Relaxed point defects in Nb3Si (Pm-3n)

Each is one defect in a periodic cell, named by the atoms that it adds and removes. Nearby atoms may have rearranged, and its site needn't be the most stable one. Unless it was free, the lattice is the bulk crystal's, which may come from another functional.

One interstitial O atom (Nb12OSi4), relaxed in r2SCAN with the lattice free:
17
Lattice="-5.1421 -5.1623 -0.0403 -0.0938 5.2156 -5.1956 5.1018 0 -5.1018" pbc="T T T"
O 0.267 1.31 -8.176
Nb -1.395 0.05 -7.779
Si 2.642 2.713 -7.692
Nb 1.255 -0.251 -7.555
Nb -0.064 -2.646 -6.466
Nb -0.129 2.57 -6.513
Nb -2.734 -1.256 -5.256
Si -0.104 0.081 -5.152
Nb -2.679 1.31 -5.229
Nb 2.495 1.283 -5.167
Nb 2.543 -1.339 -5.08
Nb -0.259 -2.344 -3.967
Nb -0.03 2.613 -3.882
Si -2.663 -2.676 -2.608
Nb 1.21 -0.046 -2.642
Nb -1.348 0.051 -2.649
Si -0.082 -0.146 -0.213
